MgTi2CuZn2CdSi2 (Amm2)

This crystal was modelled from Sc3CuZn3Si2 (P-62m; itself a constructed crystal) by replacing 33.3% of the Zn by Cd in an ordered pattern, then replacing Sc by Mg, then replacing 66.7% of the Mg by Ti in an ordered pattern.

r2SCAN: meta-GGA DFT (VASP), gave the structure
PET-MAD-S 1.6: machine-learned potential, relaxed for itself
SG4: plane-wave DFT (VASP), relaxed for itself

Computing times, on virtual CPUs of a shared Intel Xeon server
Method | k-points | One run
r2SCAN (VASP) | 6×6×8 | 2.6 min on 8 CPUs
SG4 (VASP) | 6×6×8 | 2.6 min on 2 CPUs
PET-MAD-S 1.6 | n/a | under 1 s on 1 CPU
One run is the wall time to compute the 9-atom cell from scratch, at fixed geometry with those k-points, plus any analysis of its bands, orbitals and charges, which differs between methods.

SG4 is a GGA for solids, built on the semiclassical atom's expansion to fourth order. The density of states is a broadened average over interpolated bands, and can be 20% or more from the value at the Fermi level itself.

Property | r2SCAN | PET-MAD-S 1.6 | SG4
Formation energy (eV/atom) | −0.233 | −0.246 | −0.275
Volume per atom (Å³) | 15.62 | 15.68 | 15.37
Bulk modulus (GPa) | n/a | 103 | n/a
Density of states within 0.4 eV of E_F (states/eV per atom) | 0.49 | n/a | 0.52

It has no band gap in r2SCAN, and the states at the Fermi level are mainly Ti d.

At 0 K, PET-MAD-S 1.6 finds no imaginary vibration in a supercell of 72 atoms. Its r2SCAN energy of mixing from Mg3CuZn2CdSi2 and Ti3CuZn2CdSi2 in the Amm2 structure is −24 meV/atom.

Orthorhombic, Amm2 (No. 38), with a = 3.890 Å, b = 11.250 Å, c = 6.423 Å
Si 4e (1/2, 0.1811, 0.497)
Mg 2a (0, 0, 0.415)
Ti 4d (0, 0.2823, 0.283)
Cu 2a (0, 0, 0.017)
Cd 2b (1/2, 0, 0.753)
Zn 4e (1/2, 0.1199, 0.128)